Relaxed point defects in AsV3Ag4Hg4O16 (C2)

Each is one defect in a periodic cell, named by the atoms that it adds and removes. Nearby atoms may have rearranged, and its site needn't be the most stable one. Unless it was free, the lattice is the bulk crystal's, which may come from another functional.

Ag in place of one O atom (Ag9As2Hg8O31V6, charge -1), loosely relaxed in r2SCAN:
56
Lattice="5.4597 5.0807 6.7409 -5.4597 5.0807 -6.7409 -6.3533 5.0807 6.7541" pbc="T T T"
O -4.591 4.908 -4.18
Hg -5.527 7.38 -3.489
O -3.601 7.516 -2.831
V -2.82 6.326 -1.755
Hg -2.903 2.947 -1.62
Ag -6.86 6.716 -1.092
O -0.918 2.797 -0.964
O -3.931 5.245 -1.048
O -2.081 7.312 -0.52
As -0.041 3.906 0.007
As -6 8.821 0.009
Hg -0.067 7.259 0.078
O -1.981 10.394 0.559
Ag -5.295 5.302 0.668
O -0.988 4.903 0.979
O -6.843 9.936 1.04
O -5.058 7.807 1.149
Ag -8.966 9.863 1.643
Hg -3.091 8.042 1.727
Ag -2.911 4.597 1.999
O -1.113 8.004 2.298
O -1.931 2.337 2.434
O 1.878 5.254 2.484
O -3.902 10.445 2.538
O -4.955 4.729 2.846
O -8.186 7.563 2.9
Ag -5.991 10.579 3.331
Hg -6.202 7.435 3.447
V -0.171 8.955 3.421
Ag -0.062 5.421 3.493
O -4.227 7.483 4.022
O -2.159 5.458 4.116
O -8.058 10.492 4.132
O 0.638 7.705 4.372
O -1.162 9.895 4.428
O -6.011 12.831 4.477
Hg -3.662 12.884 4.834
Ag -3.366 9.827 4.912
Ag 2.502 4.745 5.049
V -3.306 6.331 5.009
O -4.298 5.27 5.892
O -5.372 9.976 5.87
O 0.559 4.864 6.019
O -2.44 7.403 6.078
Ag -6.292 5.378 6.663
Hg -0.463 7.034 6.739
O 1.541 7.451 7.321
O -2.313 10.742 7.554
O -4.486 12.584 7.558
O -5.524 7.795 7.672
Hg -3.549 8.091 8.228
V 2.516 6.33 8.256
V -3.492 11.516 8.503
O -1.577 8.102 8.719
V -0.922 8.988 10.108
O -1.94 10.13 10.853

Ag in place of one V atom (Ag9As2Hg8O32V5, charge -4), loosely relaxed in r2SCAN:
56
Lattice="5.4597 5.0807 6.7409 -5.4597 5.0807 -6.7409 -6.3533 5.0807 6.7541" pbc="T T T"
O -4.716 4.671 -4.872
Hg -5.534 6.271 -3.487
O -3.68 7.33 -2.778
Hg -8.645 7.868 -1.821
V -2.639 6.429 -1.677
Hg -2.826 2.848 -1.563
O -6.659 8.001 -1.24
O -1.626 7.637 -0.971
O -0.83 2.729 -0.924
O -3.541 5.658 -0.462
Ag -0.181 0.475 -0.075
As -5.972 9.034 -0.079
Ag -5.656 5.349 0.189
Hg 0.141 7.833 0.414
O -2.325 10.431 0.583
O -5.201 7.851 0.922
O -7.012 9.935 0.89
O -0.911 4.835 0.986
Hg -3.182 7.806 1.386
Ag -9.036 9.835 1.545
V -3.196 11.402 1.688
Ag -2.932 4.617 1.829
O -1.327 7.36 2.04
O -5.052 4.84 2.476
O 1.873 5.292 2.638
O -4.211 10.386 2.603
O -2.11 2.129 2.727
O -8.073 7.468 2.824
Hg -6.123 7.441 3.388
Ag -6.183 10.517 3.388
Ag -0.166 5.811 3.479
Ag -1.177 8.802 3.529
O -4.151 7.481 3.87
O -2.301 5.327 4.136
O -8.138 10.307 4.215
O -5.21 12.956 4.492
O 0.738 7.741 4.568
Ag 2.591 4.723 4.979
V -3.373 6.335 4.983
O -1.239 10.271 4.978
Ag -3.283 9.935 5.23
O -4.501 5.344 5.714
O -5.332 9.853 5.787
O 0.562 5.012 5.93
O -2.591 7.323 6.214
Hg -0.47 7.495 6.456
As -6.296 8.936 6.811
O -4.128 12.281 7.244
O 1.376 7.578 7.614
O -5.454 7.777 7.764
O -2.287 10.294 7.804
Hg -3.494 7.868 8.524
V -3.39 11.341 8.515
O -1.489 7.779 9.105
V -0.633 8.934 10.132
O -1.671 9.991 10.951

Ag in place of one V atom (Ag9As2Hg8O32V5, charge -3, atomic moments summing to 0.9 μB), loosely relaxed in r2SCAN:
56
Lattice="5.4597 5.0807 6.7409 -5.4597 5.0807 -6.7409 -6.3533 5.0807 6.7541" pbc="T T T"
O -4.938 4.845 -4.728
Hg -5.592 6.657 -3.384
O -3.646 7.397 -2.776
Hg -8.68 7.913 -1.772
V -2.653 6.422 -1.701
Hg -2.816 2.842 -1.565
O -6.711 7.952 -1.149
O -0.805 2.729 -0.956
O -1.672 7.651 -0.955
O -3.557 5.621 -0.513
Ag -0.121 0.327 -0.058
As -6.046 9.017 0.011
Ag -5.696 5.34 0.197
Hg 0.095 7.435 0.222
O -2.26 10.481 0.549
O -0.847 4.912 0.855
O -7.157 9.87 0.943
O -5.229 7.846 0.994
Hg -3.196 7.817 1.419
Ag -9.204 9.771 1.74
V -3.161 11.411 1.666
Ag -2.885 4.669 1.773
O -1.313 7.398 2.021
O -5.05 4.828 2.433
O -4.145 10.354 2.572
O -2.142 2.201 2.728
O 1.86 5.305 2.69
O -8.078 7.458 2.832
Ag -6.142 10.501 3.339
Hg -6.127 7.396 3.411
Ag -0.97 8.882 3.42
Ag -0.205 5.781 3.488
O -4.151 7.426 3.896
O -2.316 5.287 4.138
O -8.122 10.343 4.166
O -5.206 12.936 4.435
O 0.752 7.677 4.557
O -1.1 10.257 4.912
Ag 2.551 4.759 4.998
V -3.358 6.309 5.01
Ag -3.152 9.905 5.171
O -5.227 9.814 5.722
O -4.449 5.329 5.833
O 0.488 4.997 6.019
O -2.531 7.36 6.151
Hg -0.435 7.447 6.489
As -6.244 8.936 6.737
O -4.198 12.336 7.308
O 1.399 7.579 7.602
O -5.444 7.803 7.756
O -2.351 10.301 7.783
Hg -3.482 7.894 8.463
V -3.426 11.348 8.542
O -1.512 7.784 9.084
V -0.635 8.935 10.099
O -1.639 9.985 10.973

Hg in place of one O atom (Ag8As2Hg9O31V6, charge +2), loosely relaxed in r2SCAN:
56
Lattice="5.4597 5.0807 6.7409 -5.4597 5.0807 -6.7409 -6.3533 5.0807 6.7541" pbc="T T T"
O -4.714 5.003 -3.994
Hg -5.655 7.418 -3.605
O -3.668 7.665 -2.974
V -2.882 6.45 -1.99
Hg -8.662 7.976 -1.692
Hg -2.821 2.607 -1.643
O -4.158 5.405 -1.238
O -6.672 7.829 -1.098
O -0.845 2.672 -1.015
O -1.998 7.325 -0.807
As -0.076 3.891 -0.06
As -5.93 8.881 0.047
Ag -5.908 5.496 0.356
O -1.948 10.36 0.81
O -1.114 4.837 0.866
O -6.981 9.889 0.892
O -5.156 7.723 1.052
Ag -9.137 9.817 1.595
Ag -3.094 4.693 1.685
Hg -3.115 7.971 1.708
V -3.035 11.321 1.694
Hg -0.706 7.359 2.445
O -5.081 4.859 2.463
O 1.602 5.506 2.518
O -4.044 10.29 2.591
O -2.205 2.286 2.768
O -8.11 7.374 2.824
Ag -6.141 10.45 3.232
Hg -6.133 7.296 3.421
Ag -0.072 5.13 3.806
O -8.245 10.538 3.869
O -4.158 7.413 4.006
O -2.224 5.295 4.198
V 0.288 9.564 4.287
O -5.16 12.872 4.375
O 0.638 7.825 4.468
O -1.321 9.894 4.514
V -3.278 6.308 5.072
Ag -3.388 9.814 5.091
Ag 2.734 4.68 5.191
O -5.509 10.005 5.715
O 0.675 4.795 6.022
O -4.321 5.325 5.972
O -2.386 7.395 6.131
Hg -6.286 12.327 6.418
Ag -6.297 5.387 6.797
Hg -0.454 7.153 6.842
O 1.538 7.35 7.369
O -4.411 12.667 7.374
O -2.659 10.431 7.505
O -5.473 7.903 7.653
Hg -3.472 8.151 8.251
V -3.603 11.497 8.432
O -1.56 7.859 9.058
V -0.641 8.915 10.107
O -1.659 9.884 11.051

Hg in place of one O atom (Ag8As2Hg9O31V6, charge +1, atomic moments summing to 0.8 μB), loosely relaxed in r2SCAN:
56
Lattice="5.4597 5.0807 6.7409 -5.4597 5.0807 -6.7409 -6.3533 5.0807 6.7541" pbc="T T T"
O -4.735 5.033 -3.958
O -3.653 7.688 -3.026
V -2.911 6.443 -2.027
Hg -2.856 2.598 -1.655
Hg -8.644 7.973 -1.709
O -4.199 5.425 -1.231
O -6.636 7.841 -1.157
O -0.875 2.633 -1.013
O -2.051 7.289 -0.858
As -0.101 3.85 -0.063
As -5.925 8.893 0.011
Ag 0.053 0.206 0.089
Ag -5.841 5.508 0.384
O -6.997 9.914 0.819
O -1.97 10.392 0.831
O -1.138 4.788 0.859
O -5.212 7.746 1.06
Ag -9.145 9.76 1.622
Ag -3.097 4.74 1.726
V -3.049 11.354 1.707
Hg -3.145 7.879 1.797
Hg -0.573 7.563 2.215
O -5.083 4.867 2.528
O 1.617 5.537 2.478
O -4.079 10.333 2.589
O -2.207 2.317 2.776
O -8.089 7.361 2.88
Hg -0.195 2.407 3.139
Ag -6.175 10.432 3.204
Hg -6.123 7.293 3.461
Ag -0.119 5.253 3.721
O -8.265 10.49 3.858
O -4.186 7.43 4.123
O -2.247 5.325 4.188
V 0.247 9.585 4.312
O -5.152 12.836 4.359
O 0.584 7.85 4.491
O -1.372 9.908 4.507
V -3.284 6.297 5.127
Ag -3.426 9.8 5.078
Ag 2.718 4.655 5.216
O -5.528 9.967 5.717
O 0.662 4.819 5.971
O -4.316 5.281 6.008
O -2.39 7.383 6.18
Hg -6.198 12.285 6.346
Hg -0.45 7.149 6.864
O -4.165 12.64 7.32
O 1.543 7.39 7.368
O -5.485 7.871 7.641
O -2.552 10.353 7.557
Hg -3.479 8.17 8.25
V -3.507 11.47 8.43
O -1.554 7.851 9.073
V -0.652 8.898 10.132
O -1.674 9.847 11.093

Hg in place of one Ag atom (Ag7As2Hg9O32V6, charge +1), relaxed in r2SCAN:
56
Lattice="5.4597 5.0807 6.7409 -5.4597 5.0807 -6.7409 -6.3533 5.0807 6.7541" pbc="T T T"
O -4.694 4.857 -4.276
Hg -5.69 7.236 -3.365
O -3.738 7.41 -2.798
V -2.852 6.319 -1.725
Hg -2.859 2.932 -1.603
Hg -8.739 7.984 -1.634
O -0.877 2.781 -0.952
O -6.782 7.818 -0.963
O -3.887 5.331 -0.811
O -1.96 7.423 -0.671
As -0.005 3.895 0.036
Ag -5.947 5.458 0.012
As -5.923 8.968 0
O -2.045 10.408 0.811
O -6.928 9.993 0.884
O -1.006 4.859 1.003
O -5.075 7.84 0.998
Ag -3.14 4.718 1.588
Hg -3.089 7.998 1.617
Ag -9.007 9.845 1.67
V -3.076 11.394 1.729
O -1.15 7.829 2.329
O -5.133 4.862 2.445
O -4.112 10.384 2.609
O 1.737 5.326 2.667
O -2.187 2.305 2.818
O -8.111 7.428 2.837
Hg -0.22 5.51 3.408
Hg -6.139 7.336 3.407
V -0.242 8.931 3.379
Ag -6.144 10.497 3.379
O -4.165 7.423 3.968
O -2.184 5.342 4.127
O -8.184 10.391 4.13
O -1.252 9.909 4.322
O 0.669 7.797 4.4
O -5.214 12.939 4.436
V -3.252 6.374 5.036
Ag -3.295 9.845 5.104
Ag 2.7 4.713 5.174
O 0.564 4.844 5.794
O -4.267 5.388 5.944
O -5.365 9.999 5.888
O -2.389 7.484 6.076
Hg -6.355 12.372 6.719
Ag -6.337 5.47 6.751
Hg -0.46 7.306 6.812
O 1.503 7.439 7.422
O -4.431 12.557 7.477
O -2.538 10.472 7.604
O -5.49 7.815 7.729
Hg -3.538 7.998 8.421
V -3.558 11.451 8.511
O -1.602 7.857 9.1
V -0.673 8.954 10.131
O -1.657 9.971 11.064

Hg in place of one V atom (Ag8As2Hg9O32V5, charge -3), loosely relaxed in r2SCAN:
56
Lattice="5.4597 5.0807 6.7409 -5.4597 5.0807 -6.7409 -6.3533 5.0807 6.7541" pbc="T T T"
O -4.713 4.781 -4.288
Hg -5.555 7.299 -3.558
O -3.554 7.221 -3.085
Hg -2.881 2.733 -1.883
V -2.881 6.283 -1.779
Hg -8.533 7.863 -1.551
O -6.452 7.861 -1.114
O -0.986 2.637 -0.857
O -4.041 5.437 -0.888
O -2.056 7.447 -0.724
Ag -6.015 5.289 -0.072
As -0.15 3.861 0.009
As -5.775 8.942 0.044
Ag -0.045 0.445 0.066
O -6.909 9.859 0.877
O -2.062 10.3 0.869
O -1.151 4.82 0.968
O -5.001 7.789 1.065
Ag -3.185 4.705 1.613
Hg -3.019 7.839 1.648
V -3.058 11.362 1.746
Ag -8.94 9.575 1.818
O -1.061 7.655 2.229
O -5.15 4.918 2.392
O -4.148 10.405 2.619
O -2.125 2.252 2.822
O -8.065 7.61 2.935
O 1.741 4.928 3.094
V -0.311 8.846 3.312
Ag -6.22 10.509 3.325
Hg -6.134 7.396 3.423
Ag -0.334 5.196 3.495
O -4.133 7.449 3.972
O -1.457 9.818 4.045
O -2.356 5.208 4.181
O -4.934 12.825 4.18
O -8.161 10.25 4.302
O 0.492 7.869 4.543
Ag -3.454 9.91 5.03
Ag 2.779 4.783 5.105
V -3.32 6.312 5.069
O -5.592 9.996 5.81
O -4.431 5.423 5.94
O 0.757 4.935 6.064
O -2.395 7.291 6.164
Hg -6.394 12.657 6.454
Hg -0.416 7.298 6.83
O -4.465 12.996 7.05
O -2.582 10.259 7.128
O 1.6 7.439 7.424
O -5.508 7.886 7.69
Hg -3.425 8.534 8.262
Hg -4.273 11.456 8.449
O -1.47 7.748 9.092
V -0.526 8.843 10.073
O -1.496 9.685 11.182

Hg in place of one V atom (Ag8As2Hg9O32V5, charge -2, atomic moments summing to 0.9 μB), loosely relaxed in r2SCAN:
56
Lattice="5.4597 5.0807 6.7409 -5.4597 5.0807 -6.7409 -6.3533 5.0807 6.7541" pbc="T T T"
O -4.77 4.787 -4.272
Hg -5.557 7.286 -3.542
O -3.579 7.184 -3.044
Hg -2.858 2.751 -1.878
V -2.884 6.282 -1.725
Hg -8.557 7.978 -1.579
O -6.511 7.855 -1.078
O -0.965 2.628 -0.857
O -4.032 5.465 -0.792
O -2.053 7.503 -0.73
As -0.086 3.859 -0.045
Ag -6.058 5.352 0.008
Ag -0.038 0.451 0.066
As -5.785 8.932 0.052
O -1.049 4.892 0.875
O -6.897 9.863 0.907
O -2.066 10.315 0.899
O -5.011 7.765 1.057
Ag -3.091 4.696 1.592
Hg -3.038 7.836 1.656
Ag -8.972 9.54 1.838
V -3.061 11.353 1.796
O -5.136 4.898 2.273
O -1.1 7.676 2.303
O -2.109 2.286 2.801
O -4.088 10.372 2.755
O -8.077 7.585 2.901
O 1.768 4.88 3.08
Ag -6.28 10.523 3.254
Hg -6.149 7.4 3.421
V -0.341 8.865 3.367
Ag -0.315 5.182 3.49
O -4.153 7.461 4
O -2.356 5.239 4.132
O -1.467 9.852 4.153
O -4.93 12.882 4.157
O -8.18 10.233 4.354
O 0.515 7.886 4.55
Ag -3.461 9.867 4.976
Ag 2.807 4.797 5.111
V -3.315 6.314 5.063
O -5.515 9.936 5.684
O -4.403 5.4 5.94
O 0.753 4.905 6.05
O -2.376 7.288 6.154
Hg -6.408 12.688 6.469
Hg -0.414 7.227 6.82
O -2.687 10.171 6.925
O -4.478 12.959 7.064
O 1.551 7.398 7.487
O -5.464 7.892 7.658
Hg -3.42 8.451 8.329
Hg -4.312 11.419 8.451
O -1.49 7.761 9.096
V -0.517 8.886 10.03
O -1.464 9.78 11.114

Hg in place of one As atom (Ag8AsHg9O32V6, charge -3), loosely relaxed in r2SCAN:
56
Lattice="5.4597 5.0807 6.7409 -5.4597 5.0807 -6.7409 -6.3533 5.0807 6.7541" pbc="T T T"
O -4.704 5.009 -3.992
O -7.77 7.253 -3.851
O -3.866 7.6 -2.519
V -2.952 6.317 -1.76
Hg -8.693 7.896 -1.577
O -6.69 7.789 -0.952
O -3.897 5.229 -0.853
O -1.921 7.275 -0.711
Ag -5.883 5.41 -0.038
As -5.88 8.947 0.038
Hg -0.745 3.872 0.079
O -2.047 10.476 0.675
O -4.999 7.79 0.977
O -6.901 9.912 0.964
O 0.919 2.538 1.186
O -1.03 5.31 1.521
Hg -2.989 7.967 1.489
Ag -9.11 9.791 1.645
Ag -3.089 4.993 1.827
O -1.032 8.113 2.093
O -4.178 10.321 2.34
O -5.112 4.828 2.385
O -7.826 7.544 2.555
O 2.081 5.47 2.783
Hg -0.236 2.374 3.152
V -0.299 8.958 3.414
Ag -6.203 10.401 3.381
Ag -0.038 5.342 3.54
Hg -5.969 7.43 3.505
O -3.939 7.26 3.885
O -8.409 10.512 3.858
O 0.544 7.688 4.346
O -2.15 5.167 4.399
O -1.416 9.766 4.397
O -5.187 13.022 4.463
Hg 2.536 7.659 4.833
Ag 2.695 4.614 5.106
V -3.189 6.268 5.137
Ag -3.424 9.932 5.055
O -7.346 7.438 5.418
O -5.44 10.104 5.484
O 0.585 4.893 5.89
O -4.266 5.353 6.075
O -2.344 7.426 6.15
Hg -6.239 11.918 6.65
Ag -6.311 5.647 6.804
Hg -0.406 7.378 6.787
O 1.547 7.534 7.371
O -4.301 12.521 7.436
O -2.414 10.357 7.531
V 2.353 6.319 8.369
V -3.337 11.445 8.445
Hg -3.52 7.819 8.491
O -1.54 7.782 9.099
V -0.646 8.929 10.103
O -1.658 9.937 10.984

Hg in place of one As atom (Ag8AsHg9O32V6, charge -2, atomic moments summing to 0.9 μB), loosely relaxed in r2SCAN:
56
Lattice="5.4597 5.0807 6.7409 -5.4597 5.0807 -6.7409 -6.3533 5.0807 6.7541" pbc="T T T"
O -4.681 5.007 -3.95
O -7.757 7.269 -3.826
Hg -5.668 7.447 -3.595
O -3.809 7.545 -2.544
V -2.889 6.278 -1.783
Hg -8.688 7.97 -1.579
O -3.853 5.215 -0.881
O -6.709 7.826 -0.918
O -1.895 7.241 -0.723
Ag -5.846 5.424 -0.044
Ag 0.016 0.595 0.065
Hg -0.783 3.889 0.057
As -5.874 8.962 0.068
O -2.092 10.482 0.741
O -4.981 7.794 0.978
O -6.882 9.914 1.041
O 0.917 2.565 1.169
O -1.023 5.324 1.489
Hg -2.987 7.986 1.519
Ag -9.148 9.777 1.61
V -3.136 11.419 1.687
Ag -3.096 5.008 1.834
O -1.031 8.133 2.103
O -5.133 4.847 2.404
O -4.237 10.359 2.437
O -7.82 7.482 2.535
O 2.082 5.417 2.735
Ag -6.226 10.407 3.278
V -0.295 8.962 3.44
Ag -0.029 5.33 3.527
Hg -5.973 7.316 3.468
O -3.957 7.299 3.906
O -8.29 10.442 3.859
O 0.546 7.672 4.349
O -2.147 5.204 4.378
O -1.411 9.76 4.431
O -5.176 13.022 4.464
Hg 2.539 7.631 4.824
Ag 2.669 4.606 5.121
V -3.19 6.288 5.137
Ag -3.454 9.91 5.086
O -5.526 10.174 5.262
O -7.338 7.443 5.413
O 0.577 4.915 5.915
O -4.267 5.361 6.068
O -2.34 7.429 6.16
Hg -6.248 11.994 6.717
Hg -0.397 7.411 6.78
O 1.543 7.548 7.418
O -4.306 12.49 7.411
O -2.424 10.327 7.461
V -3.334 11.4 8.412
Hg -3.515 7.813 8.481
O -1.534 7.766 9.109
V -0.653 8.922 10.116
O -1.684 9.906 11.007

V in place of one Ag atom (Ag7As2Hg8O32V7, charge +4), loosely relaxed in r2SCAN:
56
Lattice="5.4597 5.0807 6.7409 -5.4597 5.0807 -6.7409 -6.3533 5.0807 6.7541" pbc="T T T"
O -4.034 4.74 -4.513
Hg -5.61 7.366 -3.432
O -3.684 7.473 -2.816
Hg -8.722 7.77 -1.924
V -2.889 6.349 -1.682
Hg -2.722 3.051 -1.644
O -6.805 7.734 -1.016
O -3.961 5.316 -0.855
O -2.11 7.439 -0.548
Ag -5.945 5.397 -0.09
As -6.134 8.872 0.072
O -2.184 10.356 0.738
O -0.954 4.795 1.008
V -9.304 9.401 0.953
O -7.511 9.527 1.045
O -5.183 7.938 1.137
Hg -3.023 8.149 1.513
Ag -3.197 4.801 1.62
O -0.894 7.924 2.073
O 1.8 5.323 2.504
O -4.199 10.597 2.591
O -2.102 2.303 2.744
O -5.07 4.976 2.855
O -8.036 7.23 2.919
V 0.036 8.878 3.153
Ag -0.227 5.428 3.349
Hg -6.007 7.319 3.392
Ag -6.168 10.52 3.402
O -4.016 7.519 4.037
O -1.013 9.852 4.014
O -2.282 5.346 4.145
O 0.826 7.786 4.224
O -8.105 10.448 4.282
O -5.319 12.866 4.607
Ag -3.164 9.8 4.901
Ag 2.282 4.712 5.047
V -3.245 6.339 5.056
O -7.047 7.918 5.712
O 0.182 5.024 6.073
O -2.288 7.299 6.086
O -5.178 10.069 6.068
O -4.246 5.218 6.263
Ag -6.589 5.606 6.397
Hg -6.408 12.007 6.575
Hg -0.317 7.451 6.709
As -6.232 8.95 6.832
O 1.641 7.602 7.325
O -4.213 12.81 7.427
O -2.451 10.459 7.497
O -5.36 7.737 7.691
V 2.376 6.386 8.397
Hg -3.433 8.032 8.435
V -3.435 11.391 8.482
O -1.458 7.948 8.995
V -0.713 8.937 10.255
O -1.877 9.767 11.151

V in place of one Ag atom (Ag7As2Hg8O32V7, charge +3, atomic moments summing to 0.9 μB), loosely relaxed in r2SCAN:
56
Lattice="5.4597 5.0807 6.7409 -5.4597 5.0807 -6.7409 -6.3533 5.0807 6.7541" pbc="T T T"
O -4.197 4.714 -4.499
Hg -5.6 7.349 -3.433
O -3.666 7.453 -2.823
Hg -8.715 7.8 -1.867
Hg -2.746 3.023 -1.656
V -2.86 6.329 -1.7
O -6.775 7.742 -1.057
O -3.937 5.318 -0.852
O -2.051 7.408 -0.576
Ag -5.927 5.406 -0.076
As -6.131 8.883 0.061
O -2.145 10.352 0.738
O -0.971 4.819 0.99
V -9.335 9.449 0.999
O -7.462 9.549 0.991
O -5.181 7.91 1.107
Hg -3.052 8.116 1.499
Ag -3.172 4.788 1.632
O -0.979 7.881 2.135
O 1.807 5.332 2.5
O -4.165 10.558 2.59
O -2.096 2.296 2.74
O -5.085 4.962 2.779
O -8.035 7.263 2.909
V -0.033 8.869 3.185
Ag -0.202 5.407 3.377
Hg -6.019 7.324 3.397
Ag -6.146 10.513 3.404
O -4.044 7.497 4.043
O -1.056 9.875 4.046
O -2.257 5.357 4.157
O -8.109 10.411 4.244
O 0.784 7.788 4.263
O -5.287 12.864 4.555
Ag -3.179 9.806 4.94
Ag 2.329 4.694 5.06
V -3.226 6.35 5.072
O -7.085 7.894 5.733
O -5.22 10.06 6.017
O 0.234 5.007 6.064
O -2.271 7.369 6.068
O -4.212 5.273 6.21
Ag -6.522 5.579 6.447
Hg -0.314 7.428 6.716
Hg -6.351 12.11 6.658
As -6.264 8.968 6.811
O 1.638 7.578 7.34
O -2.459 10.486 7.478
O -4.277 12.773 7.465
O -5.382 7.775 7.695
V 2.396 6.367 8.398
Hg -3.445 8.055 8.407
V -3.441 11.418 8.475
O -1.482 7.936 9.002
V -0.702 8.935 10.232
O -1.841 9.783 11.148

V in place of one Hg atom (Ag8As2Hg7O32V7, charge +3), loosely relaxed in r2SCAN:
56
Lattice="5.4597 5.0807 6.7409 -5.4597 5.0807 -6.7409 -6.3533 5.0807 6.7541" pbc="T T T"
O -4.726 5.059 -4.686
V -5.458 6.52 -3.807
O -4.293 7.104 -2.683
V -2.972 6.21 -1.687
Hg -2.715 2.838 -1.603
Hg -8.72 8.142 -1.645
O -6.786 7.915 -1.04
O -3.837 5.164 -0.687
O -2.003 7.299 -0.728
O -0.934 2.578 -0.595
Ag -5.92 5.468 -0.057
As -5.882 8.995 -0.059
As -0.128 3.769 0.364
O -4.999 7.791 0.81
O -2.219 10.235 0.92
O -6.79 9.954 1.007
O -1.127 4.766 1.277
Ag -8.982 9.792 1.28
O 0.749 2.627 1.426
Hg -3.062 7.969 1.566
Ag -3.24 4.77 1.81
V -2.98 11.396 1.868
O -1.117 7.854 2.386
O -5.297 4.947 2.459
O 1.926 5.18 2.517
O -1.57 2.148 2.68
O -8.028 7.29 2.799
V -0.014 8.874 3.139
O -3.895 10.623 3.066
Hg -6.058 7.373 3.297
Ag -6.188 10.51 3.339
Ag -0.169 5.347 3.437
O -4.11 7.6 3.856
O -0.732 10.22 4.021
O -8.365 10.38 4.039
O 0.934 7.88 4.13
O -2.315 5.427 4.17
O -5.181 13 4.467
Ag 2.525 4.766 5.016
V -3.255 6.542 5.016
Ag -3.279 10.026 5.124
O 0.528 4.988 5.778
O -4.327 5.668 5.998
O -2.277 7.646 6.028
O -5.423 9.788 6.218
Ag -6.551 5.341 6.44
Hg -6.362 12.176 6.654
Hg -0.396 7.324 6.82
O -2.582 10.575 7.25
O 1.525 7.398 7.64
O -4.575 12.627 7.641
Hg -3.503 8.023 8.386
V -3.523 11.412 8.407
O -1.577 7.777 9.087
V -0.719 8.923 10.137
O -1.809 9.811 11.078

V in place of one Hg atom (Ag8As2Hg7O32V7, charge +4, atomic moments summing to 1 μB), loosely relaxed in r2SCAN:
56
Lattice="5.4597 5.0807 6.7409 -5.4597 5.0807 -6.7409 -6.3533 5.0807 6.7541" pbc="T T T"
O -4.708 5.065 -4.695
V -5.451 6.475 -3.769
O -4.3 7.099 -2.655
Hg -8.735 8.103 -1.667
Hg -2.709 2.868 -1.59
V -2.975 6.219 -1.635
O -6.803 7.901 -1.07
O -2.006 7.34 -0.72
O -3.831 5.19 -0.598
O -0.974 2.623 -0.494
Ag -5.982 5.483 -0.053
As -5.898 9.008 -0.122
As -0.113 3.783 0.438
O -4.97 7.842 0.734
O -6.769 9.998 0.939
O -2.23 10.271 0.868
Ag -8.964 9.792 1.244
O 0.769 2.62 1.46
O -1.096 4.746 1.451
Hg -3.059 8.036 1.558
Ag -3.265 4.742 1.753
V -2.971 11.409 1.86
O -1.119 7.863 2.396
O -5.29 4.956 2.462
O 1.824 5.184 2.596
O -1.547 2.117 2.71
O -8.048 7.266 2.834
O -3.89 10.615 3.033
V 0.021 8.853 3.121
Hg -6.065 7.365 3.274
Ag -6.202 10.497 3.318
Ag -0.191 5.219 3.451
O -4.108 7.601 3.819
O -2.278 5.397 3.983
O -0.701 10.182 4.043
O 0.956 7.858 4.117
O -8.361 10.377 4.113
O -5.195 12.973 4.458
V -3.202 6.523 4.914
Ag 2.565 4.766 5.076
Ag -3.328 10.012 5.147
O 0.467 4.996 5.623
O -4.258 5.634 5.887
O -2.22 7.595 5.909
O -5.446 9.836 6.294
Ag -6.484 5.401 6.427
Hg -6.361 12.233 6.638
Hg -0.375 7.343 6.814
O -2.66 10.569 7.313
O 1.532 7.444 7.66
O -4.622 12.646 7.729
Hg -3.502 7.981 8.431
V -3.587 11.407 8.472
O -1.566 7.788 9.051
V -0.714 8.921 10.131
O -1.791 9.803 11.085

V in place of one Hg atom (Ag8As2Hg7O32V7, charge +2, atomic moments summing to 0.9 μB), loosely relaxed in r2SCAN:
56
Lattice="5.4597 5.0807 6.7409 -5.4597 5.0807 -6.7409 -6.3533 5.0807 6.7541" pbc="T T T"
O -4.779 5.017 -4.64
V -5.497 6.548 -3.735
O -4.163 7.096 -2.718
V -2.919 6.206 -1.69
Hg -8.711 8.103 -1.67
Hg -2.72 2.849 -1.598
O -6.765 7.906 -1.087
O -3.78 5.172 -0.678
O -1.982 7.342 -0.741
O -0.917 2.586 -0.617
As -5.887 8.986 -0.074
Ag -5.894 5.463 -0.038
As -0.107 3.794 0.326
O -5.001 7.779 0.792
O -2.277 10.215 0.847
O -6.794 9.933 0.996
O -1.118 4.829 1.188
O 0.748 2.703 1.416
Ag -8.984 9.794 1.365
Hg -3.068 7.955 1.566
Ag -3.217 4.765 1.786
V -3.009 11.382 1.817
O -1.16 7.871 2.444
O -5.265 4.94 2.471
O 1.911 5.232 2.528
O -1.642 2.131 2.601
O -8.032 7.33 2.8
O -3.924 10.607 3.01
V -0.081 8.922 3.218
Hg -6.072 7.387 3.312
Ag -0.192 5.339 3.413
Ag -6.152 10.483 3.389
O -4.122 7.582 3.872
O -0.801 10.217 4.142
O -8.289 10.35 4.071
O -2.329 5.4 4.169
O 0.924 7.918 4.153
O -5.176 12.981 4.449
Ag 2.54 4.751 5.004
V -3.274 6.506 5.024
Ag -3.261 9.969 5.134
O 0.528 4.975 5.768
O -4.346 5.632 5.995
O -2.298 7.602 6.039
O -5.42 9.804 6.145
Ag -6.543 5.323 6.517
Hg -6.364 12.22 6.672
Hg -0.407 7.328 6.811
O -2.559 10.56 7.298
O 1.511 7.422 7.596
O -4.533 12.619 7.567
Hg -3.528 8.007 8.429
V -3.514 11.429 8.408
O -1.589 7.807 9.083
V -0.71 8.929 10.141
O -1.777 9.839 11.088
